Relaxed surfaces of Nb5Os2W (R-3m)

Miller indices refer to the conventional cell with roughly a = 4.5 Å, c = 22.2 Å. A slab's termination, or an adsorbate's site, needn't be the most stable one. Unless it was free, the lattice is the bulk crystal's, which may come from another functional.

A (0001) slab (10 Nb, 4 Os and 2 W atoms), relaxed in r2SCAN with the first 6 atoms held:
16
Lattice="4.5392 0 0 -2.2696 3.9311 0 0 0 28.6685" pbc="T T F"
Os 0 2.621 11.994
Nb 0 0 12.917
Nb 2.27 1.31 13.862
Nb 0 2.621 14.807
Os 0 0 15.73
Nb 2.27 1.31 16.661
Nb 0 0 7.588
Os 2.27 1.31 8.429
Nb 0 2.621 9.15
W 0 0 10.123
Nb 2.27 1.31 11.068
W 0 2.621 17.585
Nb 0 0 18.467
Os 2.27 1.31 19.593
Nb 0 2.621 20.197
Nb 0 0 21.07

A (0001) slab (20 Nb, 8 Os and 4 W atoms), relaxed in r2SCAN:
32
Lattice="4.5392 0 0 0 7.8622 0 0 0 29.6132" pbc="T T F"
Nb 0 0.001 7.641
Nb 2.27 1.358 8.488
Nb 0 5.2 8.47
Os 0 2.638 9.333
Os 2.27 6.526 9.269
Nb 2.27 3.948 10.088
Nb 0 7.861 10.197
W 2.27 1.312 11.086
W 0 5.24 11.063
Nb 0 2.629 12.019
Nb 2.27 6.542 12.009
Os 2.27 3.931 12.917
Os 0 0.002 12.957
Nb 2.27 1.311 13.879
Nb 0 5.242 13.87
Nb 0 2.634 14.803
Nb 2.27 6.539 14.811
Nb 0 -0.001 15.734
Nb 2.27 3.93 15.743
Os 2.27 1.309 16.656
Os 0 5.242 16.696
Nb 0 2.63 17.604
Nb 2.27 6.543 17.594
W 0 7.86 18.527
W 2.27 3.933 18.551
Nb 2.27 1.311 19.416
Nb 0 5.225 19.525
Os 0 2.646 20.344
Os 2.27 6.535 20.28
Nb 2.27 3.973 21.143
Nb 0 7.814 21.125
Nb 2.27 1.309 21.972

A (01-18) slab (25 Nb, 10 Os and 5 W atoms), relaxed in r2SCAN:
40
Lattice="4.5392 0 0 0 12.8413 0 0 0 23.8906" pbc="T T F"
Nb 2.27 9.644 7.311
Nb 0 1.616 7.422
Nb 0 4.799 7.425
Nb 0 8.001 7.449
Nb 0 11.301 7.448
W 2.27 3.216 7.498
Os 2.27 6.448 7.596
Os 2.27 12.824 7.616
Os 0 9.647 9.622
W 0 0.004 9.677
Nb 2.27 1.619 9.66
Os 0 3.21 9.656
Nb 2.27 4.799 9.659
Nb 0 6.434 9.69
Nb 2.27 8.053 9.687
Nb 2.27 11.243 9.682
Nb 0 1.595 11.934
Nb 2.27 3.219 11.945
W 2.27 9.639 11.945
Nb 0 11.24 11.933
Os 2.27 12.833 11.935
Nb 0 4.842 11.957
Os 2.27 6.445 11.956
Nb 0 8.038 11.958
Nb 0 0.003 14.201
Nb 2.27 1.638 14.231
Os 0 3.227 14.235
Nb 2.27 4.818 14.231
W 0 6.433 14.213
Nb 2.27 8.035 14.208
Nb 2.27 11.226 14.204
Os 0 9.631 14.268
Os 2.27 6.454 16.275
Os 2.27 12.83 16.294
W 2.27 3.222 16.392
Nb 0 7.977 16.442
Nb 0 11.277 16.441
Nb 0 1.638 16.466
Nb 0 4.821 16.469
Nb 2.27 9.634 16.579

A (11-20) slab (25 Nb, 10 Os and 5 W atoms), relaxed in r2SCAN:
40
Lattice="7.8622 0 0 2.6207 7.4166 0 0 0 23.8585" pbc="T T F"
Nb 0 0 7.291
Nb 5.197 0.961 7.421
Nb 7.849 2.838 7.422
Nb 2.634 4.578 7.422
Nb 5.286 6.455 7.421
W 5.241 3.708 7.477
Os 2.579 1.829 7.589
Os 7.904 5.588 7.589
Os 6.57 1.846 9.619
Os 3.913 5.571 9.619
Nb 3.931 0 9.675
Nb 1.299 0.938 9.652
Nb 3.942 2.81 9.665
W 1.31 3.708 9.665
Nb 6.541 4.607 9.665
Nb 9.184 6.479 9.652
Nb 0 0 11.929
Nb 5.238 0.934 11.929
Os 2.617 1.867 11.929
Nb 7.869 2.797 11.929
W 5.241 3.708 11.929
Nb 2.614 4.62 11.929
Os 7.866 5.55 11.929
Nb 5.245 6.483 11.929
Nb 3.931 0 14.184
Nb 1.299 0.938 14.207
Os 6.57 1.846 14.24
Nb 3.942 2.81 14.194
W 1.31 3.708 14.194
Nb 6.541 4.607 14.194
Os 3.913 5.571 14.24
Nb 9.184 6.479 14.207
Os 2.579 1.829 16.27
Os 7.904 5.588 16.27
Nb 5.197 0.961 16.438
Nb 7.849 2.838 16.437
W 5.241 3.708 16.382
Nb 2.634 4.578 16.437
Nb 5.286 6.455 16.438
Nb 0 0 16.567

A (10-11) slab (30 Nb, 12 Os and 6 W atoms), relaxed in r2SCAN:
48
Lattice="7.866 0 0 2.6195 8.6924 0 0 0 26.3934" pbc="T T F"
Nb 2.692 8.67 7.558
Nb 5.331 0.756 7.972
Nb 6.446 5.161 8.005
Os 2.677 1.518 8.611
Os 4.008 5.949 8.619
Nb 7.878 2.387 8.867
Nb 9.182 6.691 8.872
W 5.274 3.163 9.292
W 6.617 7.475 9.294
Nb 2.633 3.946 9.684
Nb 3.945 8.297 9.807
Os 7.836 4.743 10.238
Os 6.539 0.403 10.271
Nb 3.96 1.184 10.779
Nb 5.253 5.525 10.817
Nb 1.283 1.996 11.267
Nb 2.58 6.324 11.274
Nb 7.845 7.118 11.75
Nb 6.54 2.771 11.756
Os 3.927 3.555 12.192
Os 5.246 7.904 12.236
Nb 7.849 0.002 12.735
Nb 9.167 4.354 12.695
W 5.243 0.791 13.197
W 6.552 5.137 13.197
Nb 2.636 1.579 13.659
Nb 3.938 5.919 13.699
Os 7.859 2.37 14.157
Os 9.178 6.719 14.201
Nb 5.26 3.156 14.644
Nb 6.565 7.502 14.638
Nb 2.659 3.95 15.119
Nb 3.956 8.277 15.126
Nb 6.525 0.397 15.615
Nb 7.852 4.748 15.576
Os 3.947 1.178 16.123
Os 5.269 5.531 16.156
Nb 1.294 1.977 16.587
Nb 2.606 6.328 16.709
W 6.488 2.798 17.099
W 7.831 7.111 17.102
Nb 3.923 3.582 17.522
Nb 5.227 7.886 17.527
Os 7.808 0.063 17.782
Os 9.097 4.325 17.775
Nb 5.155 0.825 18.422
Nb 6.659 5.113 18.388
Nb 2.547 1.603 18.836

A (01-15) slab (40 Nb, 16 Os and 8 W atoms), relaxed in r2SCAN:
64
Lattice="4.5392 0 0 0 19.7922 0 0 0 26.5646" pbc="T T F"
W 0 8.26 7.655
Nb 2.27 6.724 7.912
Nb 0 16.609 7.946
Os 0 5.167 8.368
Os 2.27 15.173 8.382
Nb 2.27 3.678 8.533
Nb 0 13.589 8.544
Nb 2.27 12 8.74
Nb 0 2.034 8.793
Nb 2.27 0.485 9.247
Nb 0 10.381 9.257
Os 2.27 8.873 9.577
Os 0 18.713 9.644
Nb 2.27 17.236 9.931
Nb 0 7.298 9.978
W 0 15.639 10.34
W 2.27 5.721 10.359
Nb 0 4.159 10.733
Nb 2.27 14.081 10.726
Os 2.27 2.609 11.037
Os 0 12.532 11.032
Nb 0 1.069 11.433
Nb 2.27 10.981 11.407
Nb 0 9.403 11.807
Nb 2.27 19.306 11.791
Nb 2.27 7.821 12.171
Nb 0 17.717 12.183
Os 2.27 16.159 12.523
Os 0 6.238 12.563
Nb 2.27 4.689 12.932
Nb 0 14.588 12.911
W 0 3.119 13.285
W 2.27 13.042 13.28
Nb 0 11.472 13.633
Nb 2.27 1.573 13.654
Os 0 0.002 14.042
Os 2.27 9.923 14.001
Nb 0 8.34 14.394
Nb 2.27 18.236 14.382
Nb 2.27 6.757 14.758
Nb 0 16.647 14.773
Nb 2.27 15.091 15.132
Nb 0 5.179 15.157
Os 2.27 3.629 15.533
Os 0 13.552 15.527
Nb 0 2.079 15.839
Nb 2.27 12.001 15.832
W 2.27 0.521 16.224
W 0 10.44 16.205
Nb 2.27 8.863 16.587
Nb 0 18.717 16.634
Os 2.27 17.24 16.921
Os 0 7.288 16.988
Nb 2.27 5.779 17.307
Nb 0 15.676 17.317
Nb 0 4.161 17.825
Nb 2.27 14.127 17.772
Nb 2.27 2.572 18.021
Nb 0 12.482 18.031
Os 0 0.987 18.183
Os 2.27 10.994 18.197
Nb 2.27 19.344 18.619
Nb 0 9.437 18.653
W 2.27 7.901 18.909

A (01-12) slab (15 Nb, 6 Os and 3 W atoms), relaxed in r2SCAN with the first 8 atoms held:
24
Lattice="4.5392 0 0 0 7.866 0 0 0 24.9788" pbc="T T F"
W 2.27 1.314 11.097
Nb 0 5.247 11.097
Nb 0 0.019 12.029
Nb 2.27 3.919 12.017
Os 0 2.612 12.945
Os 2.27 6.571 12.954
Nb 2.27 1.298 13.871
Nb 0 5.264 13.882
Nb 2.27 6.604 7.587
W 0 2.576 7.695
Nb 0 5.195 8.448
Nb 2.27 1.354 8.473
Os 2.27 3.97 9.116
Os 0 7.814 9.075
Nb 0 2.595 10.182
Nb 2.27 6.583 10.182
W 0 0.004 14.823
Nb 2.27 3.935 14.806
Nb 0 2.613 15.805
Nb 2.27 6.566 15.802
Os 2.27 1.304 16.516
Os 0 5.253 16.528
Nb 0 0.002 17.367
Nb 2.27 3.936 17.366

A (12-38) slab (40 Nb, 16 Os and 8 W atoms), relaxed in r2SCAN:
64
Lattice="9.0818 0 0 -4.5376 11.1195 0 0 0 23.9703" pbc="T T F"
Nb 2.295 7.241 7.442
Nb -2.336 10.068 7.503
Nb 2.348 10.132 7.525
Nb 2.274 4.604 7.56
Nb 6.819 4.632 7.568
W -2.286 7.377 7.581
Os 2.259 1.797 7.723
Os 6.831 1.835 7.723
Nb 4.558 2.794 8.648
Nb 0.018 11.089 8.616
Nb -0.007 2.769 8.666
Os 0.006 5.524 8.721
Os 4.545 5.509 8.73
Nb -0.009 8.294 8.687
Nb 4.558 8.3 8.714
W 4.54 11.063 8.699
Nb 2.27 0.913 10.031
Nb 6.823 0.929 10.041
Nb 2.277 3.754 10.029
W 6.816 3.761 10.023
Nb -2.278 6.542 10.01
Nb 2.289 6.539 10.036
Os -2.265 9.308 9.998
Os 2.278 9.287 9.978
Os -0.008 1.869 11.275
Os 4.559 1.865 11.271
Nb -0.017 4.639 11.311
Nb 4.57 4.652 11.316
Nb 0.005 7.434 11.303
W 4.548 7.434 11.314
Nb 0.019 10.195 11.304
Nb 4.535 10.183 11.299
Nb 2.299 2.778 12.659
Nb 6.794 2.765 12.654
Os 2.29 5.548 12.695
Os 6.805 5.551 12.7
Nb -2.275 8.341 12.667
Nb 2.291 8.354 12.671
Nb -2.261 11.103 12.667
W 2.278 11.102 12.656
Nb -0.007 0.878 13.934
Nb 0.005 3.662 13.942
W 4.548 3.656 13.947
Nb 0.012 6.504 13.94
Nb 4.541 6.488 13.929
Nb 4.56 0.875 13.961
Os 0.009 9.229 13.972
Os 4.548 9.25 13.993
Os 2.276 1.893 15.249
Os 6.819 1.908 15.24
Nb 2.289 4.648 15.305
Nb 6.806 4.623 15.323
W 2.286 7.474 15.271
Nb -2.246 10.242 15.283
Nb 2.268 10.236 15.256
Nb -2.273 7.448 15.354
Os 0.023 5.62 16.247
Os 4.533 5.582 16.247
W 4.568 0.04 16.389
Nb 0.008 2.813 16.411
Nb 4.545 2.784 16.402
Nb 4.478 8.405 16.446
Nb -0.013 0.176 16.528
Nb 0.08 8.468 16.467

A (10-10) slab (40 Nb, 16 Os and 8 W atoms), relaxed in r2SCAN:
64
Lattice="4.5392 0 0 0 22.2499 0 0 0 23.9526" pbc="T T F"
Nb 0 0.118 7.447
Nb 0 8.491 7.507
Nb 0 19.527 7.505
Nb 0 2.821 7.556
W 0 11.199 7.569
Nb 0 13.898 7.562
Os 0 5.594 7.719
Os 0 16.734 7.711
Nb 2.27 7.461 8.625
Nb 2.27 15.784 8.634
Os 2.27 1.891 8.707
Nb 2.27 4.612 8.667
Nb 2.27 10.27 8.69
Os 2.27 13.033 8.728
W 2.27 18.591 8.672
Nb 2.27 21.329 8.697
Nb 0 0.89 10.009
W 0 3.656 10.02
Nb 0 6.479 10.03
Os 0 9.237 9.992
Nb 0 11.982 10.02
Nb 0 14.788 10.017
Nb 0 17.64 10.024
Os 0 20.375 9.964
Nb 2.27 2.784 11.298
Os 2.27 5.537 11.264
Nb 2.27 8.358 11.291
W 2.27 11.098 11.31
Nb 2.27 13.88 11.313
Os 2.27 16.688 11.267
Nb 2.27 19.464 11.292
Nb 2.27 22.234 11.293
Nb 0 15.787 12.639
W 0 18.568 12.642
Os 0 1.879 12.688
Nb 0 4.632 12.654
Nb 0 7.432 12.659
Nb 0 10.203 12.66
Os 0 12.978 12.686
Nb 0 21.308 12.661
Nb 2.27 0.937 13.923
W 2.27 3.76 13.933
Nb 2.27 6.526 13.944
Nb 2.27 12.026 13.929
Nb 2.27 14.878 13.935
Nb 2.27 17.684 13.933
Os 2.27 9.292 13.989
Os 2.27 20.43 13.96
Os 0 5.525 15.245
Os 0 16.634 15.225
Nb 0 2.805 15.286
Nb 0 8.338 15.256
W 0 11.075 15.281
Nb 0 13.883 15.318
Nb 0 19.396 15.262
Nb 0 22.206 15.328
Os 2.27 1.823 16.234
Os 2.27 12.932 16.242
Nb 2.27 4.595 16.396
Nb 2.27 10.14 16.447
Nb 2.27 15.768 16.391
W 2.27 18.467 16.383
Nb 2.27 21.176 16.445
Nb 2.27 7.299 16.506

A (1 0 -1 16) slab (40 Nb, 16 Os and 8 W atoms), relaxed in r2SCAN:
64
Lattice="4.5392 0 0 0 22.239 0 0 0 23.9903" pbc="T T F"
Nb 0 2.673 7.522
Nb 0 13.81 7.53
Nb 0 22.132 7.483
Nb 0 8.364 7.556
W 0 11.047 7.568
Nb 0 19.413 7.593
Os 0 5.526 7.73
Os 0 16.643 7.733
Nb 2.27 0.876 8.746
Nb 2.27 3.665 8.652
Nb 2.27 6.506 8.664
Os 2.27 9.231 8.721
Nb 2.27 12.023 8.68
W 2.27 14.775 8.685
Nb 2.27 17.587 8.669
Os 2.27 20.338 8.751
Os 0 1.869 9.99
Nb 0 7.467 10.035
Nb 0 10.271 10.017
Os 0 13.016 10.006
Nb 0 15.753 10.037
W 0 18.579 10.037
Nb 0 21.343 10.048
Nb 0 4.622 10.053
W 2.27 0.02 11.326
Nb 2.27 2.772 11.329
Os 2.27 5.565 11.296
Nb 2.27 8.353 11.332
Nb 2.27 11.142 11.315
Nb 2.27 13.899 11.292
Os 2.27 16.701 11.27
Nb 2.27 19.468 11.315
Nb 0 0.937 12.661
W 0 3.689 12.664
Nb 0 6.48 12.675
Os 0 9.246 12.72
Nb 0 12.048 12.699
Nb 0 14.806 12.675
Nb 0 17.595 12.659
Os 0 20.383 12.695
Nb 2.27 4.605 13.942
Nb 2.27 21.326 13.938
Os 2.27 1.84 14
W 2.27 7.369 13.953
Nb 2.27 10.195 13.953
Os 2.27 12.932 13.985
Nb 2.27 15.677 13.973
Nb 2.27 18.481 13.956
Nb 0 2.833 15.244
Os 0 5.61 15.239
Nb 0 0.044 15.339
Nb 0 8.361 15.321
W 0 11.173 15.305
Nb 0 13.925 15.31
Os 0 16.717 15.269
Nb 0 19.442 15.326
Os 2.27 9.305 16.257
Os 2.27 20.422 16.26
Nb 2.27 6.535 16.398
W 2.27 14.9 16.422
Nb 2.27 17.584 16.434
Nb 2.27 1.035 16.469
Nb 2.27 3.816 16.508
Nb 2.27 12.138 16.461

A (02-21) slab (60 Nb, 24 Os and 12 W atoms), relaxed in r2SCAN:
96
Lattice="4.5392 0 0 0 29.782 0 0 0 26.5276" pbc="T T F"
W 0 11.2 7.683
Nb 0 13.802 7.787
Nb 2.27 28.733 7.862
Os 2.27 1.682 8.192
Nb 2.27 4.551 8.211
Os 0 16.64 8.208
Nb 0 19.456 8.25
Nb 2.27 7.331 8.357
Nb 0 22.219 8.43
Nb 2.27 10.121 8.755
Nb 0 25.01 8.757
Os 2.27 12.881 8.877
Nb 2.27 15.616 9.043
Os 0 27.767 8.989
Nb 0 0.724 9.051
W 0 3.514 9.3
W 2.27 18.407 9.34
Nb 0 6.218 9.582
Nb 2.27 21.108 9.614
Os 0 8.939 9.81
Os 2.27 23.901 9.844
Nb 2.27 26.598 10.028
Nb 0 11.749 10.117
Nb 0 14.526 10.339
Nb 2.27 29.403 10.348
Nb 2.27 2.453 10.567
Nb 0 17.344 10.596
Os 2.27 5.179 10.751
Os 0 20.072 10.786
Nb 2.27 7.949 11.018
Nb 0 22.836 11.043
W 2.27 10.726 11.303
W 0 25.596 11.268
Nb 2.27 13.489 11.565
Nb 0 28.368 11.576
Os 0 1.39 11.754
Os 2.27 16.285 11.771
Nb 0 4.13 12.016
Nb 2.27 19.03 12.05
Nb 0 6.891 12.265
Nb 2.27 21.803 12.281
Nb 0 9.698 12.51
Nb 2.27 24.592 12.518
Os 0 12.47 12.812
Os 2.27 27.321 12.752
Nb 2.27 0.355 12.998
Nb 0 15.253 13.029
W 2.27 3.116 13.248
W 0 18.009 13.279
Nb 2.27 5.873 13.498
Nb 0 20.771 13.53
Os 2.27 8.656 13.716
Os 0 23.587 13.776
Nb 2.27 11.427 14.017
Nb 0 26.316 14.01
Nb 0 29.105 14.246
Nb 2.27 14.234 14.263
Nb 0 2.096 14.477
Nb 2.27 16.995 14.512
Os 0 4.841 14.756
Os 2.27 19.736 14.774
Nb 0 7.637 14.962
Nb 2.27 22.54 14.952
W 0 10.399 15.224
W 2.27 25.312 15.26
Nb 0 13.177 15.509
Nb 2.27 28.072 15.485
Os 2.27 1.054 15.742
Os 0 15.947 15.777
Nb 2.27 3.782 15.931
Nb 0 18.673 15.961
Nb 2.27 6.6 16.188
Nb 0 21.505 16.18
Nb 2.27 9.376 16.411
Nb 0 24.309 16.499
Os 2.27 12.187 16.717
Os 0 27.006 16.684
Nb 0 0.017 16.913
Nb 2.27 14.908 16.945
W 0 2.719 17.188
W 2.27 17.611 17.228
Nb 0 5.51 17.485
Nb 2.27 20.402 17.477
Os 2.27 23.141 17.538
Os 0 8.245 17.651
Nb 0 11.005 17.773
Nb 2.27 25.898 17.771
Nb 2.27 28.689 18.098
Nb 0 13.795 18.171
Nb 2.27 1.67 18.277
Os 2.27 4.486 18.32
Nb 0 16.575 18.317
Os 0 19.444 18.336
Nb 2.27 7.323 18.741
Nb 0 22.175 18.665
W 2.27 9.926 18.845

A (11-23) slab (50 Nb, 20 Os and 10 W atoms), relaxed in r2SCAN:
80
Lattice="7.866 0 0 2.6195 15.5047 0 0 0 25.6314" pbc="T T F"
Nb 10.188 14.924 7.626
Nb 1.414 2.335 7.797
Nb 2.821 10.305 7.773
Os 2.734 4.826 8.229
Os 3.969 12.655 8.236
Nb 3.95 7.305 8.274
Nb 5.298 15.008 8.265
W 3.849 1.91 8.535
W 5.181 9.757 8.548
Nb 5.189 4.419 8.744
Nb 6.515 12.185 8.736
Os 7.87 14.618 9.078
Os 6.453 6.861 9.179
Nb 6.517 1.529 9.285
Nb 7.816 9.286 9.267
Nb 7.875 3.98 9.441
Nb 9.182 11.751 9.445
Nb 1.299 6.471 9.707
Os 2.612 8.859 10.027
Nb 2.664 14.168 10.01
Os 1.309 1.08 10.059
Nb 2.611 3.525 10.387
Nb 3.956 11.281 10.446
W 3.909 6.004 10.635
W 5.288 13.742 10.692
Nb 3.912 0.681 10.927
Nb 5.232 8.44 10.919
Os 5.252 3.13 11.134
Os 6.583 10.877 11.156
Nb 6.556 5.532 11.41
Nb 7.868 13.279 11.468
Nb 7.882 8.006 11.698
Nb 6.549 0.257 11.763
Nb 7.878 2.668 11.992
Nb 9.184 10.414 11.998
Os 1.302 5.114 12.21
Os 2.625 12.843 12.339
Nb 2.613 7.525 12.504
Nb 3.962 15.286 12.611
W 2.623 2.215 12.816
W 3.933 9.967 12.816
Nb 3.904 4.648 13.02
Nb 5.253 12.41 13.128
Os 5.241 7.091 13.292
Os 6.564 14.82 13.422
Nb 5.235 1.762 13.64
Nb 6.548 9.52 13.633
Nb 6.564 4.173 13.868
Nb 7.851 11.928 13.933
Nb 7.864 6.655 14.163
Nb 9.176 14.402 14.221
Os 7.86 1.3 14.498
Os 9.149 9.057 14.476
Nb 1.334 3.748 14.704
Nb 2.634 11.494 14.713
W 2.578 6.192 14.939
W 3.957 13.93 14.996
Nb 2.635 0.905 15.244
Nb 3.91 8.654 15.186
Os 3.938 3.35 15.573
Nb 5.202 5.766 15.621
Os 5.254 11.075 15.604
Nb 6.567 13.463 15.924
Nb 5.238 0.449 16.19
Nb 6.55 8.183 16.186
Nb 6.596 2.9 16.347
Nb 7.916 10.648 16.364
Os 9.279 13.073 16.452
Os 7.862 5.316 16.553
Nb 0.057 0.01 16.888
Nb 1.351 7.749 16.895
W 1.397 2.519 17.096
W 2.685 10.177 17.083
Nb 2.568 4.926 17.367
Os 3.897 7.279 17.395
Nb 3.916 12.629 17.357
Os 5.132 15.108 17.403
Nb 3.833 2.094 17.834
Nb 5.045 9.629 17.858
Nb 5.544 5.01 18.005

A (11-26) slab (30 Nb, 12 Os and 6 W atoms), relaxed in r2SCAN with the first 18 atoms held:
48
Lattice="7.8622 0 0 2.6207 8.6955 0 0 0 26.3767" pbc="T T F"
Nb 6.552 0.384 11.243
Nb 7.862 4.762 11.262
Os 3.931 1.178 11.729
Os 5.241 5.549 11.744
Nb 1.31 1.966 12.211
Nb 2.621 6.343 12.229
Nb 6.552 2.771 12.704
W 7.862 7.119 12.704
Nb 3.931 3.577 13.197
Nb 5.241 7.895 13.179
Os 9.173 4.365 13.679
Os 2.621 8.689 13.665
Nb 5.241 0.781 14.147
Nb 6.552 5.158 14.165
Nb 2.621 1.587 14.64
W 3.931 5.934 14.64
Nb 7.862 2.392 15.133
Nb 9.173 6.71 15.115
Nb 7.841 7.184 7.545
Os 3.914 3.556 8.174
Os 5.308 7.89 8.202
Nb 0.057 0.05 8.432
Nb 1.369 4.294 8.448
Nb 6.621 5.126 8.703
W 5.317 0.715 8.843
Nb 2.667 1.561 9.267
Nb 3.908 5.955 9.268
Os 9.188 6.717 9.75
Os 7.928 2.367 9.775
Nb 5.276 3.147 10.251
Nb 6.563 7.512 10.332
Nb 2.607 3.978 10.793
W 3.897 8.308 10.769
Os 5.258 3.181 15.632
Os 6.552 7.497 15.638
Nb 2.662 3.965 16.06
Nb 3.995 8.262 16.094
Nb 6.516 0.403 16.639
W 7.842 4.772 16.645
Nb 3.787 1.22 17.12
Nb 5.154 5.584 17.109
Os 1.207 2.004 17.475
Os 2.55 6.359 17.473
Nb 7.871 7.121 17.904
Nb 6.362 2.852 17.96
W 3.821 3.608 18.324
Nb 2.813 8.682 18.691
Nb 1.366 4.313 18.796

A (1 0 -1 10) slab (60 Nb, 24 Os and 12 W atoms), relaxed in r2SCAN:
96
Lattice="9.0785 0 0 0 15.057 0 0 0 26.3981" pbc="T T F"
W 0.005 5.594 7.637
Nb 6.782 12.859 7.563
Nb 6.808 0.492 7.943
Nb 2.286 0.736 7.993
Nb 9.074 8.159 7.954
Nb 4.54 8.354 8.009
Os 2.251 3.326 8.626
Os 6.815 3.285 8.61
Os 4.59 10.92 8.638
Os 9.035 10.956 8.643
Nb 2.252 6.189 8.807
Nb 6.842 6.163 8.808
Nb 0.03 13.633 8.904
Nb 4.494 13.644 8.9
Nb 0.016 1.317 9.228
Nb 4.523 1.347 9.251
W 6.797 8.845 9.294
W 2.283 8.885 9.298
Nb 4.538 4.155 9.695
Nb 2.274 11.625 9.725
Nb 0 4.149 9.753
Nb 6.806 11.622 9.865
Os 4.539 6.874 10.219
Os 0.007 6.897 10.289
Os 2.269 14.39 10.257
Os 6.805 14.363 10.27
Nb 6.807 2.029 10.778
Nb 2.268 2.053 10.819
Nb 0.006 9.583 10.786
Nb 4.535 9.594 10.824
Nb 6.808 4.817 11.244
Nb 2.275 4.828 11.256
W 0.012 12.361 11.297
W 4.526 12.361 11.299
Nb 2.273 7.544 11.732
Nb 6.808 7.542 11.731
Nb 4.539 15.055 11.769
Nb 9.077 15.051 11.772
Os 4.541 2.744 12.187
Os 9.075 2.726 12.218
Os 2.271 10.292 12.201
Os 6.811 10.276 12.246
Nb 0.007 5.47 12.726
Nb 4.535 5.468 12.691
Nb 2.274 13.003 12.697
Nb 6.804 13.015 12.742
W 2.275 0.686 13.199
W 6.8 0.686 13.199
Nb 0.008 8.215 13.199
Nb 4.539 8.215 13.199
Nb 2.274 3.426 13.701
Nb 6.804 3.414 13.656
Nb 0.007 10.959 13.672
Nb 4.535 10.962 13.707
Os 2.271 6.137 14.197
Os 6.811 6.153 14.152
Os 4.541 13.686 14.211
Os 9.075 13.704 14.18
Nb 4.539 1.374 14.629
Nb 9.077 1.378 14.626
Nb 2.273 8.885 14.666
Nb 6.808 8.887 14.667
W 0.012 4.069 15.101
W 4.526 4.068 15.099
Nb 2.275 11.601 15.142
Nb 6.808 11.613 15.154
Nb 0.006 6.847 15.612
Nb 4.535 6.835 15.574
Nb 2.268 14.377 15.579
Nb 6.807 14.4 15.62
Os 2.269 2.039 16.141
Os 6.805 2.067 16.128
Os 0.007 9.533 16.109
Os 4.539 9.555 16.179
Nb 6.806 4.807 16.533
Nb 0 12.28 16.645
Nb 2.274 4.804 16.673
Nb 4.538 12.274 16.703
Nb 4.523 0.026 17.147
W 2.283 7.544 17.1
W 6.797 7.584 17.104
Nb 0.016 0.056 17.17
Nb 0.03 2.796 17.494
Nb 4.494 2.785 17.498
Nb 2.252 10.24 17.591
Nb 6.842 10.266 17.59
Os 4.59 5.509 17.76
Os 9.035 5.474 17.755
Os 2.251 13.104 17.772
Os 6.815 13.144 17.788
Nb 2.286 0.637 18.405
Nb 4.54 8.076 18.389
Nb 9.074 8.27 18.444
Nb 6.808 0.881 18.455
Nb 6.782 3.571 18.835
W 0.005 10.836 18.761
